Relaxed point defects in Zn2SnSiP4 (I-4)

Each is one defect in a periodic cell, named by the atoms that it adds and removes. Nearby atoms may have rearranged, and its site needn't be the most stable one. Unless it was free, the lattice is the bulk crystal's, which may come from another functional.

One P vacancy (P23Si6Sn6Zn12, charge -3), loosely relaxed in r2SCAN+rVV10:
47
Lattice="2.7473 -8.2418 -5.4342 2.7473 8.2418 -5.4342 8.2418 -2.7473 5.4342" pbc="T T T"
Zn 5.39 -2.831 -8.222
Si 8.205 0.003 -8.132
P 6.955 -4.056 -6.896
P 4.03 -1.372 -6.882
P 9.476 -1.389 -6.884
P 6.973 1.407 -6.86
P 4.021 4.179 -6.894
Sn 5.518 -5.501 -5.432
Zn 2.773 -2.728 -5.413
Sn 5.475 0.041 -5.383
Zn 8.266 -2.778 -5.341
Zn 2.769 2.84 -5.34
P 9.759 -4.099 -4.131
P 6.869 4.108 -4.054
P 4.169 -3.961 -3.951
P 12.349 -1.492 -3.982
P 9.649 1.486 -4.047
P 4.076 6.978 -3.986
P 6.865 -6.956 -3.906
P 6.951 -1.388 -3.925
P 4.19 1.608 -3.91
Zn 8.36 -5.4 -2.776
Si 10.938 -2.812 -2.763
Zn 2.735 -5.476 -2.726
Si 5.567 -2.665 -2.689
Zn 2.795 0.084 -2.702
Si 10.929 2.789 -2.702
Zn 8.269 5.423 -2.661
Zn 8.408 0.054 -2.612
Si 5.656 2.845 -2.618
P 9.806 -6.858 -1.465
P 6.805 -4.088 -1.443
P 9.875 -1.366 -1.417
P 4.383 -1.196 -1.428
P 1.212 1.291 -1.37
P 9.445 3.825 -1.359
Sn 7.515 1.778 -0.852
Sn 8.274 -8.232 -0.056
Sn 2.792 -2.62 -0.061
Zn 5.508 -5.445 0.005
Sn 8.301 -2.682 0.005
Zn 10.785 5.336 -0.02
Zn 5.656 0.129 0.176
P 9.455 1.306 1.324
P 9.639 -4.206 1.486
P 6.907 -1.306 1.554
Si 8.353 0.004 2.713

One P vacancy (P23Si6Sn6Zn12, charge -1), relaxed in r2SCAN+rVV10:
47
Lattice="2.7473 -8.2418 -5.4342 2.7473 8.2418 -5.4342 8.2418 -2.7473 5.4342" pbc="T T T"
Zn 5.541 -2.783 -8.126
P 7.064 -4.181 -6.931
P 4.002 -1.389 -6.901
P 9.487 -1.384 -6.896
P 6.99 1.411 -6.89
P 4.029 4.177 -6.9
Sn 5.526 -5.473 -5.458
Sn 5.433 0.056 -5.463
Zn 8.245 -2.79 -5.447
Zn 2.744 -2.726 -5.412
P 4.075 1.571 -4.058
P 6.895 -6.94 -3.956
P 4.15 -3.968 -3.985
P 9.641 -4.029 -4.038
P 6.856 -1.459 -4.045
P 12.365 -1.467 -3.986
P 9.6 1.536 -4.011
P 6.831 4.04 -4.027
P 4.111 6.996 -3.983
Zn 8.419 -0.164 -2.926
Si 10.985 -2.769 -2.758
Zn 2.765 0.081 -2.76
Si 5.492 -8.227 -2.717
Zn 2.754 -5.457 -2.736
Zn 8.287 -5.436 -2.709
Si 5.528 -2.691 -2.71
Si 5.646 2.58 -2.723
Si 10.943 2.788 -2.673
Zn 8.228 5.413 -2.691
P 4.345 -1.206 -1.48
P 9.757 -6.855 -1.441
P 6.765 -4.09 -1.447
P 9.775 -1.349 -1.445
P 1.239 1.311 -1.381
P 9.555 3.96 -1.349
Sn 7.849 2.305 -0.1
Sn 8.236 -8.233 -0.024
Zn 5.468 -5.428 -0.003
Sn 8.267 -2.722 0.006
Sn 2.8 -2.65 -0.035
Zn 10.975 0.107 0.004
Zn 10.88 5.405 0.004
Zn 5.563 -0.023 0.16
P 9.611 -4.22 1.481
P 6.918 -1.297 1.538
P 9.623 1.292 1.501
Si 8.326 0 2.762

One P vacancy (P23Si6Sn6Zn12, charge -2, atomic moments summing to 0.5 μB), loosely relaxed in r2SCAN+rVV10:
47
Lattice="2.7473 -8.2418 -5.4342 2.7473 8.2418 -5.4342 8.2418 -2.7473 5.4342" pbc="T T T"
Zn 5.435 -2.805 -8.196
Si 8.223 0.007 -8.151
P 6.97 -4.071 -6.898
P 4.016 -1.388 -6.884
P 9.478 -1.386 -6.893
P 6.988 1.409 -6.878
P 4.022 4.176 -6.902
Sn 5.522 -5.496 -5.441
Zn 8.251 -2.764 -5.377
Zn 2.76 -2.745 -5.409
Sn 5.468 0.047 -5.412
Zn 2.77 2.827 -5.381
P 9.695 -4.124 -4.14
P 6.859 4.108 -4.067
P 4.168 -3.971 -3.962
P 12.346 -1.489 -3.989
P 9.594 1.507 -4.001
P 4.177 1.611 -3.959
P 4.085 6.99 -3.992
P 6.897 -6.963 -3.945
P 6.93 -1.389 -3.934
Si 10.957 -2.826 -2.784
Zn 2.74 -5.479 -2.728
Zn 8.33 -5.435 -2.75
Si 5.558 -2.678 -2.699
Zn 2.797 0.093 -2.746
Si 10.936 2.782 -2.699
Zn 8.247 5.428 -2.682
Zn 8.347 0.04 -2.6
Si 5.665 2.811 -2.645
P 6.801 -4.096 -1.452
P 4.371 -1.197 -1.461
P 9.771 -6.869 -1.442
P 9.834 -1.38 -1.438
P 1.233 1.295 -1.385
P 9.489 3.879 -1.371
Sn 7.662 1.993 -0.547
Sn 2.786 -2.619 -0.067
Sn 8.227 -8.232 -0.021
Zn 5.497 -5.433 -0.004
Sn 8.297 -2.713 0.005
Zn 10.826 5.373 -0.019
Zn 5.648 0.031 0.151
P 9.522 1.287 1.391
P 9.633 -4.221 1.485
P 6.925 -1.315 1.55
Si 8.34 0.001 2.74

One P vacancy (P23Si6Sn6Zn12, charge -4, atomic moments summing to 0.5 μB), loosely relaxed in r2SCAN+rVV10:
47
Lattice="2.7473 -8.2418 -5.4342 2.7473 8.2418 -5.4342 8.2418 -2.7473 5.4342" pbc="T T T"
Zn 5.392 -2.831 -8.221
Zn 5.482 2.757 -8.15
Si 8.227 0.01 -8.125
P 6.964 -4.042 -6.901
P 4.024 -1.363 -6.896
P 9.502 -1.375 -6.875
P 4.012 4.16 -6.893
P 6.979 1.402 -6.849
Sn 5.554 -5.495 -5.435
Zn 8.283 -2.776 -5.352
Zn 2.793 -2.728 -5.424
Sn 5.458 0.042 -5.387
Zn 2.717 2.849 -5.357
P 9.78 -4.104 -4.147
P 4.173 -3.979 -3.956
P 12.357 -1.494 -3.98
P 9.648 1.502 -3.999
P 4.135 1.603 -3.956
P 6.85 4.083 -4.01
P 4.095 6.984 -3.969
P 6.892 -6.981 -3.926
P 6.933 -1.405 -3.939
Zn 8.372 -5.408 -2.793
Si 10.92 -2.799 -2.762
Si 5.558 -2.681 -2.688
Zn 2.796 0.064 -2.717
Zn 8.328 0.077 -2.582
Si 5.606 2.78 -2.609
Zn 8.298 5.406 -2.644
P 9.815 -6.858 -1.463
P 6.8 -4.109 -1.442
P 9.839 -1.352 -1.434
P 4.356 -1.237 -1.425
P 1.252 1.315 -1.377
P 9.562 3.899 -1.333
Sn 7.394 1.813 -0.86
Sn 8.278 -8.207 -0.027
Zn 5.499 -5.448 0.038
Sn 2.78 -2.656 -0.044
Sn 8.294 -2.686 0.004
Zn 10.864 5.379 -0.029
Zn 5.658 0.093 0.101
P 9.44 1.333 1.333
P 9.659 -4.216 1.459
P 6.902 -1.306 1.551
Si 8.363 0.01 2.706
Si 8.208 -5.413 2.756

One Zn vacancy (P24Si6Sn6Zn11, charge -2), loosely relaxed in r2SCAN+rVV10:
47
Lattice="2.7473 -8.2418 -5.4342 2.7473 8.2418 -5.4342 8.2418 -2.7473 5.4342" pbc="T T T"
Zn 5.458 0.048 -10.782
Zn 5.493 -2.744 -8.155
Si 8.24 -0.001 -8.1
P 6.933 1.433 -7.022
P 4.05 4.072 -7.026
P 6.983 -4.126 -6.88
P 3.991 -1.403 -6.866
P 9.519 -1.4 -6.869
Sn 5.547 0.037 -5.515
Zn 8.205 2.702 -5.499
Zn 2.798 2.793 -5.503
Sn 5.44 5.463 -5.511
Sn 5.458 -5.449 -5.37
Zn 2.796 -2.787 -5.359
Zn 8.243 -2.756 -5.424
Sn 11.03 -0.058 -5.364
P 6.869 -7 -3.98
P 9.595 -4.032 -3.967
P 6.879 -1.466 -4.002
P 4.128 1.492 -4.021
P 9.614 1.518 -4.011
P 6.864 4.003 -4.025
P 4.141 6.972 -3.987
P 4.065 -4.073 -3.852
P 12.425 -1.427 -3.834
Si 5.484 -2.744 -2.764
Zn 8.232 -5.528 -2.697
Si 11.009 -2.75 -2.74
Zn 2.752 0.013 -2.727
Zn 8.263 0.013 -2.748
Si 5.495 2.751 -2.733
Si 10.984 2.756 -2.672
Zn 8.223 5.486 -2.728
P 6.745 -4.116 -1.462
P 4.249 -1.359 -1.457
P 9.738 -1.369 -1.462
P 6.751 1.36 -1.462
P 9.742 -6.873 -1.415
P 1.262 1.369 -1.425
P 9.72 4.172 -1.429
Sn 8.247 -2.746 -0.014
Zn 5.491 0 0.008
Sn 8.235 2.754 -0.006
P 6.871 -1.257 1.45
P 9.632 1.247 1.428
P 9.61 -4.23 1.456
Si 8.253 0.003 2.733

One Si vacancy (P24Si5Sn6Zn12, charge -4), relaxed in r2SCAN+rVV10:
47
Lattice="2.7473 -8.2418 -5.4342 2.7473 8.2418 -5.4342 8.2418 -2.7473 5.4342" pbc="T T T"
Zn 5.588 -2.786 -8.052
Zn 5.47 2.741 -8.093
P 4.007 -1.409 -6.917
P 9.471 -1.393 -6.895
P 6.979 1.369 -6.84
P 3.994 4.135 -6.831
Sn 5.543 -5.367 -5.496
Zn 8.116 -2.81 -5.489
Zn 2.744 -2.746 -5.426
Sn 10.95 0.001 -5.436
Sn 5.368 0.053 -5.37
Zn 2.783 2.646 -5.367
Zn 8.187 2.858 -5.367
P 9.631 -4.027 -4.063
P 6.864 -6.975 -4.029
P 6.857 -1.474 -4.006
P 12.356 -1.499 -3.983
P 9.583 1.491 -3.97
P 4.138 6.978 -3.994
P 4.077 -4.011 -3.941
P 4.212 1.594 -3.898
P 6.78 3.942 -3.889
Zn 8.252 -5.491 -2.782
Zn 2.799 0.088 -2.846
Zn 8.2 5.415 -2.802
Si 5.488 -8.212 -2.724
Si 10.973 -2.802 -2.734
Si 5.483 -2.71 -2.725
Si 10.987 2.738 -2.697
Zn 8.176 0.007 -2.624
P 4.317 4.024 -1.551
P 9.732 -6.875 -1.458
P 6.751 -4.133 -1.483
P 9.745 -1.389 -1.488
P 4.239 -1.316 -1.484
P 6.705 1.425 -1.549
P 1.272 1.376 -1.431
P 9.725 4.103 -1.425
Zn 5.607 0.043 -0.062
Sn 8.211 2.587 -0.06
Sn 2.876 -2.774 0.048
Sn 8.228 -2.73 -0.015
Zn 0.013 -0.011 0.002
P 9.601 -4.231 1.451
P 6.864 -1.265 1.488
P 9.676 1.26 1.487
Si 8.286 -0.004 2.712

One Si vacancy (P24Si5Sn6Zn12, charge -3, atomic moments summing to 0.6 μB), relaxed in r2SCAN+rVV10:
47
Lattice="2.7473 -8.2418 -5.4342 2.7473 8.2418 -5.4342 8.2418 -2.7473 5.4342" pbc="T T T"
Zn 5.603 -2.818 -8.103
Si 8.221 0.016 -8.142
Zn 5.483 2.75 -8.108
P 4.019 -1.423 -6.926
P 9.487 -1.394 -6.903
P 6.974 1.374 -6.841
P 3.999 4.133 -6.837
Sn 5.544 -5.4 -5.479
Zn 8.182 -2.78 -5.47
Zn 2.751 -2.744 -5.428
Sn 10.955 0 -5.439
Sn 5.364 0.053 -5.387
Zn 2.797 2.639 -5.384
Zn 8.17 2.868 -5.374
Zn 2.757 8.227 -5.43
P 6.849 -6.981 -3.999
P 4.094 -4.008 -3.956
P 9.631 -4.014 -4.03
P 6.851 -1.471 -4.02
P 12.365 -1.489 -3.984
P 9.581 1.508 -3.994
P 4.143 6.961 -4
P 4.202 1.564 -3.889
P 6.771 3.937 -3.87
Zn 8.251 -5.494 -2.763
Zn 2.782 0.06 -2.842
Si 10.984 -2.779 -2.729
Si 5.491 -2.714 -2.721
Zn 8.157 0.05 -2.704
Si 10.982 2.733 -2.698
P 9.735 -6.867 -1.453
P 6.751 -4.136 -1.479
P 9.723 -1.36 -1.489
P 4.232 -1.325 -1.484
P 6.657 1.426 -1.49
P 4.365 4.022 -1.5
P 1.275 1.365 -1.434
P 9.723 4.116 -1.438
Sn 2.883 -2.794 0.044
Sn 8.231 -2.736 -0.017
Zn 5.543 0.031 -0.024
Sn 8.212 2.643 -0.042
P 9.599 -4.243 1.449
P 6.873 -1.254 1.472
P 9.672 1.243 1.461
Zn 5.455 -2.815 2.611
Si 8.281 -0.002 2.72

One Sn vacancy (P24Si6Sn5Zn12, charge -4), relaxed in r2SCAN+rVV10:
47
Lattice="2.7473 -8.2418 -5.4342 2.7473 8.2418 -5.4342 8.2418 -2.7473 5.4342" pbc="T T T"
Zn 5.506 0.001 -10.851
Zn 5.603 2.634 -8.072
Zn 5.398 -2.62 -8.043
P 6.981 -4.063 -6.891
P 9.487 -1.366 -6.899
P 4.007 4.082 -6.883
P 4.144 -1.14 -6.719
P 6.85 1.145 -6.738
Zn 2.874 -2.66 -5.501
Zn 8.141 2.629 -5.496
Sn 5.507 -5.461 -5.445
Zn 8.138 -2.644 -5.36
Sn 10.994 -0.014 -5.432
Zn 2.805 2.668 -5.345
P 4.322 1.363 -4.164
P 6.644 -1.362 -4.133
P 6.903 -6.993 -4.025
P 4.114 -4.02 -3.959
P 9.584 -3.959 -4.009
P 12.36 -1.504 -3.966
P 9.597 1.469 -3.98
P 6.86 3.984 -3.991
P 4.143 6.994 -3.973
Si 5.602 -2.726 -2.784
Zn 8.137 -0.123 -2.814
Zn 2.872 0.08 -2.829
Si 5.368 2.721 -2.795
Si 5.458 -8.137 -2.665
Zn 8.248 -5.486 -2.737
Si 11.005 2.724 -2.721
Zn 8.217 5.491 -2.729
Si 11.03 -2.828 -2.639
P 4.268 -1.395 -1.484
P 9.725 -1.354 -1.467
P 1.279 1.353 -1.472
P 6.734 1.388 -1.513
P 9.736 4.116 -1.45
P 9.761 -6.848 -1.438
P 6.723 -4.186 -1.425
Zn 5.517 -0.001 -0.051
Sn 8.261 -2.781 -0.034
Sn 2.756 -2.739 -0.014
Sn 8.188 2.746 -0.006
P 9.644 -4.247 1.449
P 6.881 -1.266 1.43
P 9.623 1.285 1.454
Si 8.255 0.008 2.717

One Sn vacancy (P24Si6Sn5Zn12, charge -3, atomic moments summing to 0.5 μB), loosely relaxed in r2SCAN+rVV10:
47
Lattice="2.7473 -8.2418 -5.4342 2.7473 8.2418 -5.4342 8.2418 -2.7473 5.4342" pbc="T T T"
Zn 5.504 0.002 -10.851
Zn 5.393 -2.626 -8.072
Zn 5.599 2.629 -8.081
P 6.968 -4.074 -6.912
P 9.491 -1.362 -6.909
P 4.02 4.078 -6.894
P 4.133 -1.147 -6.742
P 6.849 1.144 -6.74
Zn 2.864 -2.662 -5.517
Zn 8.143 2.634 -5.518
Sn 5.501 -5.465 -5.448
Zn 8.139 -2.629 -5.415
Zn 2.829 2.645 -5.395
Sn 5.49 5.487 -5.429
P 4.301 1.326 -4.099
P 6.891 -6.986 -4.021
P 4.102 -4.017 -3.973
P 9.563 -3.95 -4.013
P 12.357 -1.499 -3.974
P 6.712 -1.35 -4.047
P 9.61 1.489 -4.003
P 6.872 3.973 -3.993
P 4.138 6.996 -3.974
Si 5.535 -2.717 -2.756
Zn 2.828 0.038 -2.793
Zn 8.189 -0.047 -2.768
Si 5.416 2.714 -2.768
Si 5.454 -8.141 -2.672
Zn 8.242 -5.486 -2.743
Si 11.026 -2.821 -2.662
Si 11.003 2.725 -2.718
Zn 8.222 5.484 -2.73
P 9.761 -6.843 -1.455
P 6.722 -4.163 -1.451
P 9.727 -1.368 -1.468
P 1.271 1.354 -1.468
P 6.747 1.388 -1.475
P 9.741 4.123 -1.451
P 4.241 -1.384 -1.449
Sn 8.254 -8.251 -0.011
Sn 8.252 -2.78 -0.027
Zn 5.513 0.001 -0.029
Sn 8.212 2.757 0.001
P 9.636 -4.259 1.44
P 6.877 -1.267 1.434
P 9.651 1.26 1.437
Si 8.26 0.006 2.709

One interstitial P atom (P25Si6Sn6Zn12, charge +1), relaxed in r2SCAN+rVV10:
49
Lattice="2.7473 -8.2418 -5.4342 2.7473 8.2418 -5.4342 8.2418 -2.7473 5.4342" pbc="T T T"
Zn 5.524 -2.868 -8.104
Si 8.068 -0.159 -8.124
P 4.134 -1.352 -6.884
P 9.485 -1.436 -6.877
P 6.98 1.371 -6.885
P 4.051 4.132 -6.927
P 7.028 -4.161 -6.792
Sn 5.409 -5.52 -5.477
Zn 2.874 2.744 -5.452
Zn 2.881 -2.643 -5.411
Sn 5.572 0 -5.373
Zn 2.765 8.205 -5.445
Zn 8.292 -2.822 -5.334
Zn 8.157 2.72 -5.349
P 6.563 -7.217 -4.07
P 12.457 -1.394 -4.078
P 4.143 -3.972 -3.978
P 9.967 -3.932 -4.008
P 4.17 1.486 -3.971
P 9.649 1.516 -4.022
P 6.846 4.025 -3.956
P 3.996 6.847 -3.991
P 6.945 -1.507 -3.931
P 9.329 -5.899 -3.277
Zn 2.778 0.007 -2.755
Zn 7.213 -5.562 -2.652
Zn 2.789 -5.459 -2.733
Si 5.44 -2.642 -2.694
Si 11.197 -2.63 -2.67
Zn 8.316 0.014 -2.727
Si 5.524 2.742 -2.677
P 9.822 4.162 -1.563
P 10.035 -6.864 -1.47
P 9.824 -1.328 -1.462
P 1.275 1.281 -1.495
P 6.819 1.364 -1.454
P 4.224 -1.26 -1.433
P 6.532 -3.959 -1.282
Sn 8.241 -8.177 -0.094
Sn 8.449 2.708 -0.113
Sn 2.762 -2.726 -0.022
Sn 8.309 -2.714 -0.04
Zn 5.545 0.08 0.04
P 9.677 -4.218 1.382
P 6.885 -1.251 1.413
P 9.734 1.2 1.423
Si 8.357 -0.088 2.642
Si 8.317 -5.476 2.653
Zn 5.515 -2.739 2.676

One interstitial P atom (P25Si6Sn6Zn12, charge +3), loosely relaxed in r2SCAN+rVV10:
49
Lattice="2.7473 -8.2418 -5.4342 2.7473 8.2418 -5.4342 8.2418 -2.7473 5.4342" pbc="T T T"
Zn 5.49 -0.027 -10.83
Zn 5.503 -2.732 -8.153
Si 8.206 -0.063 -8.073
P 7.062 -4.067 -6.939
P 4.009 -1.362 -6.932
P 6.989 1.412 -6.92
P 3.997 4.124 -6.946
P 9.486 -1.402 -6.845
Sn 5.564 -5.365 -5.505
Sn 5.505 0.009 -5.485
Zn 2.787 2.749 -5.488
Zn 8.229 -2.736 -5.419
Sn 10.958 -0.026 -5.408
Zn 8.198 2.724 -5.425
Sn 5.431 5.467 -5.435
P 4.042 -3.996 -4.082
P 9.685 -3.936 -4.034
P 6.857 -1.48 -4.019
P 12.4 -1.469 -4.002
P 4.141 1.505 -4.048
P 9.607 1.525 -4.029
P 6.89 4.036 -4.019
P 4.12 6.985 -3.974
P 6.873 -7.007 -3.911
P 9.083 -7.245 -3.703
Zn 2.74 0.017 -2.868
Zn 8.072 -4.983 -2.788
Si 5.411 -2.694 -2.816
Zn 8.262 -0.002 -2.813
Si 5.519 2.768 -2.788
Zn 2.749 -5.48 -2.747
Si 11.016 -2.689 -2.717
Zn 8.173 5.433 -2.62
P 4.077 -1.424 -1.559
P 9.768 -6.996 -1.545
P 9.734 -1.299 -1.501
P 6.807 1.384 -1.548
P 6.565 -4.015 -1.412
P 9.742 4.132 -1.428
P 1.437 1.236 -1.329
Zn 5.189 0.17 -0.451
Zn 10.934 -5.335 -0.05
Sn 8.161 -2.604 -0.1
Sn 8.276 2.694 0.021
P 9.504 -4.137 1.368
P 9.727 1.218 1.457
P 6.904 -1.214 1.712
Si 8.223 -5.46 2.693
Si 8.546 -0.105 2.849

One interstitial P atom (P25Si6Sn6Zn12, charge -1), loosely relaxed in r2SCAN+rVV10:
49
Lattice="2.7473 -8.2418 -5.4342 2.7473 8.2418 -5.4342 8.2418 -2.7473 5.4342" pbc="T T T"
Zn 5.747 -2.55 -7.85
P 4.063 4.165 -7.037
P 9.486 -1.409 -6.889
P 6.956 1.338 -6.899
P 4.059 -1.319 -6.823
P 7.116 -4.098 -6.672
Sn 5.454 -5.54 -5.453
Zn 13.64 -2.878 -5.338
Zn 8.307 -2.67 -5.3
Sn 5.325 0.263 -5.238
P 6.794 -1.468 -4.051
P 6.787 3.948 -4.051
P 6.872 -7 -4.001
P 9.626 -4.065 -4.003
P 4.102 -4.009 -4.03
P 12.336 -1.514 -3.987
P 9.584 1.477 -4.039
P 4.145 6.966 -3.964
P 3.486 2.027 -3.776
P 2.001 3.727 -3.131
Zn 2.804 -5.543 -2.786
Si 11.019 -2.858 -2.757
Si 5.482 -2.737 -2.76
Zn 8.175 -0.022 -2.794
Si 5.327 2.808 -2.759
Zn 8.131 5.42 -2.785
Si 5.5 -8.233 -2.709
Zn 8.218 -5.518 -2.742
Zn 2.606 0.032 -2.695
P 9.679 -1.486 -1.623
P 6.583 1.342 -1.629
P 9.746 -6.858 -1.491
P 6.719 -4.131 -1.487
P 4.21 -1.319 -1.523
P 9.715 4.142 -1.53
P 1.102 1.227 -1.313
Zn 11.016 -0.049 -0.457
Sn 8.065 2.821 -0.259
Zn 5.46 -5.517 -0.065
Zn 11.006 -5.487 -0.057
Sn 2.74 -2.722 -0.054
Sn 8.251 -8.253 -0.044
Sn 8.179 -2.717 -0.03
Zn 5.494 -0.013 -0.01
P 8.959 0.735 0.581
P 9.601 -4.22 1.367
P 6.74 -1.342 1.482
Si 8.224 -5.474 2.624
Si 8.254 -0.064 2.739

One interstitial P atom (P25Si6Sn6Zn12, charge -3), loosely relaxed in r2SCAN+rVV10:
49
Lattice="2.7473 -8.2418 -5.4342 2.7473 8.2418 -5.4342 8.2418 -2.7473 5.4342" pbc="T T T"
Zn 5.518 2.673 -8.171
Si 8.216 -0.018 -8.095
Zn 5.551 -2.732 -8.042
P 4.063 4.196 -7.033
P 9.512 -1.405 -6.843
P 4.078 -1.344 -6.803
P 6.942 1.323 -6.83
P 7.057 -4.095 -6.75
Sn 5.463 -5.519 -5.441
Zn 8.438 -2.921 -5.372
Zn 2.785 -2.723 -5.438
Sn 10.969 0.001 -5.352
Zn 8.155 2.717 -5.373
Zn 13.66 -2.797 -5.342
Sn 5.395 0.101 -5.174
P 6.903 -1.68 -4.108
P 4.099 -4.027 -3.963
P 3.665 1.799 -3.95
P 6.79 4.022 -3.973
P 4.107 6.956 -3.953
P 6.84 -6.977 -3.924
P 12.287 -1.559 -3.909
P 9.581 1.511 -3.931
P 11.023 -5.782 -3.817
P 9.568 -4.145 -3.782
P 2.087 3.472 -3.573
Zn 8.087 -0.107 -2.847
Si 5.488 -2.741 -2.72
Si 5.311 2.781 -2.749
Si 10.936 -2.823 -2.605
Zn 2.617 0.082 -2.631
Zn 8.083 -5.487 -2.521
P 6.543 1.319 -1.691
P 9.651 -1.358 -1.534
P 4.218 -1.286 -1.488
P 9.739 4.223 -1.55
P 9.685 -6.845 -1.347
P 6.632 -4.077 -1.313
P 1.081 1.37 -1.342
Sn 8.743 2.058 -0.736
Zn 10.74 0.289 -0.383
Sn 2.746 -2.713 -0.043
Sn 8.214 -2.65 0.01
Zn 5.485 0.102 -0.009
P 9.657 -4.156 1.367
P 6.884 -1.105 1.429
Si 8.272 -5.365 2.628
Zn 5.504 -2.664 2.653
Si 8.28 0.237 2.668

One interstitial P atom (P25Si6Sn6Zn12, charge +2, atomic moments summing to 0.5 μB), loosely relaxed in r2SCAN+rVV10:
49
Lattice="2.7473 -8.2418 -5.4342 2.7473 8.2418 -5.4342 8.2418 -2.7473 5.4342" pbc="T T T"
Zn 5.514 -2.717 -8.174
Si 8.208 -0.034 -8.085
P 7.039 -4.069 -6.936
P 4.013 -1.358 -6.932
P 9.499 -1.391 -6.875
P 6.984 1.419 -6.904
P 3.999 4.123 -6.937
Sn 5.529 -5.392 -5.512
Sn 5.496 0.018 -5.473
Zn 2.78 2.754 -5.485
Zn 13.725 -2.755 -5.42
Zn 8.232 -2.72 -5.443
Sn 10.959 -0.014 -5.409
Zn 8.212 2.74 -5.423
Sn 5.446 5.478 -5.442
P 4.058 -3.987 -4.078
P 9.672 -3.912 -4.03
P 6.861 -1.475 -4.019
P 12.407 -1.455 -4.003
P 4.121 1.503 -4.034
P 9.606 1.52 -4.016
P 6.878 4.027 -4.014
P 4.124 7.007 -3.994
P 6.846 -6.99 -3.933
P 8.98 -7.252 -3.585
Zn 8.087 -5.019 -2.774
Si 5.422 -2.694 -2.801
Zn 2.729 0.012 -2.835
Zn 8.259 0.004 -2.797
Si 5.503 2.76 -2.77
Zn 2.76 -5.464 -2.749
Si 11.027 -2.682 -2.727
Zn 8.21 5.454 -2.674
P 9.77 -6.951 -1.479
P 4.104 -1.398 -1.549
P 9.742 -1.31 -1.499
P 6.792 1.375 -1.539
P 6.595 -4.011 -1.408
P 1.366 1.274 -1.394
P 9.728 4.133 -1.429
Zn 5.39 -0.01 -0.325
Zn 10.961 -5.384 -0.065
Sn 8.223 -2.657 -0.073
Sn 8.239 2.7 0.023
P 9.555 -4.195 1.377
P 9.71 1.24 1.439
P 6.84 -1.211 1.558
Si 8.224 -5.464 2.704
Si 8.47 -0.078 2.77

One interstitial P atom (P25Si6Sn6Zn12, charge -2, atomic moments summing to 0.6 μB), loosely relaxed in r2SCAN+rVV10:
49
Lattice="2.7473 -8.2418 -5.4342 2.7473 8.2418 -5.4342 8.2418 -2.7473 5.4342" pbc="T T T"
Zn 5.519 2.676 -8.17
Si 8.225 -0.016 -8.095
Zn 5.602 -2.709 -8.042
P 4.062 4.192 -7.031
P 4.057 -1.379 -6.843
P 9.512 -1.407 -6.843
P 6.943 1.324 -6.834
P 7.043 -4.097 -6.73
Sn 5.458 -5.531 -5.421
Zn 8.415 -2.892 -5.372
Zn 2.786 -2.745 -5.445
Sn 10.971 -0.012 -5.353
Zn 8.149 2.717 -5.379
Zn 13.65 -2.805 -5.339
Sn 5.37 0.084 -5.241
P 6.884 -1.643 -4.103
P 4.1 -4.024 -3.962
P 6.798 4.032 -3.98
P 4.121 6.968 -3.965
P 6.85 -6.98 -3.922
P 12.292 -1.558 -3.908
P 9.579 1.509 -3.945
P 3.678 1.815 -3.932
P 10.999 -5.759 -3.802
P 9.549 -4.136 -3.786
P 2.098 3.495 -3.551
Zn 8.093 -0.095 -2.844
Si 5.482 -2.732 -2.72
Si 5.33 2.815 -2.738
Si 10.928 -2.812 -2.62
Zn 2.614 0.083 -2.639
Zn 8.077 -5.49 -2.52
P 6.545 1.323 -1.673
P 9.762 4.194 -1.559
P 9.646 -1.35 -1.525
P 4.219 -1.278 -1.492
P 9.68 -6.857 -1.355
P 6.627 -4.079 -1.323
P 1.083 1.361 -1.339
Sn 8.721 2.09 -0.7
Zn 10.761 0.274 -0.358
Sn 2.748 -2.705 -0.049
Sn 8.208 -2.667 0.006
Zn 5.488 0.086 0.002
P 9.673 -4.162 1.355
P 6.884 -1.128 1.436
Si 8.289 -5.381 2.603
Zn 5.501 -2.679 2.666
Si 8.276 0.198 2.691

One interstitial Zn atom (P24Si6Sn6Zn13, charge +2), relaxed in r2SCAN+rVV10:
49
Lattice="2.7473 -8.2418 -5.4342 2.7473 8.2418 -5.4342 8.2418 -2.7473 5.4342" pbc="T T T"
Zn 5.558 -2.705 -8.143
Si 8.234 -0.002 -8.137
P 6.96 -4.123 -6.873
P 9.491 -1.41 -6.89
P 6.995 1.416 -6.9
P 4.011 4.133 -6.895
P 4.027 -1.248 -6.829
Zn 8.177 -2.732 -5.466
Zn 2.831 2.738 -5.467
Sn 5.483 -5.532 -5.442
Zn 2.762 -2.764 -5.385
Zn 13.727 -2.743 -5.422
Sn 10.875 -0.027 -5.361
Sn 5.597 0.069 -5.356
P 6.87 -7.024 -4.005
P 4.146 -4.012 -3.999
P 9.674 -3.984 -3.994
P 6.911 -1.497 -3.955
P 12.399 -1.436 -4
P 4.095 1.484 -3.97
P 9.568 1.535 -3.97
P 6.855 4.01 -4.002
P 4.114 7.004 -4
Zn 2.756 -5.451 -2.724
Zn 8.175 -5.547 -2.725
Zn 10.999 -5.495 -2.706
Si 5.508 -2.755 -2.713
Si 11.017 -2.611 -2.701
Zn 2.764 -0.052 -2.735
Zn 8.23 0.03 -2.71
Si 5.47 2.773 -2.736
Zn 8.219 5.475 -2.743
P 6.77 -4.141 -1.462
P 4.26 -1.37 -1.461
P 1.28 1.295 -1.461
P 6.683 1.351 -1.484
P 9.768 4.173 -1.492
P 9.716 -6.992 -1.414
P 9.711 -1.301 -1.433
Sn 8.244 2.747 -0.191
Zn 5.491 -5.459 -0.01
Sn 8.252 -2.758 -0.023
Sn 2.749 -2.727 -0.015
Zn 5.492 -0.019 0
P 9.628 -4.245 1.42
P 6.833 -1.31 1.413
P 9.566 1.232 1.438
Si 8.257 -5.483 2.702
Si 8.22 -0.14 2.715
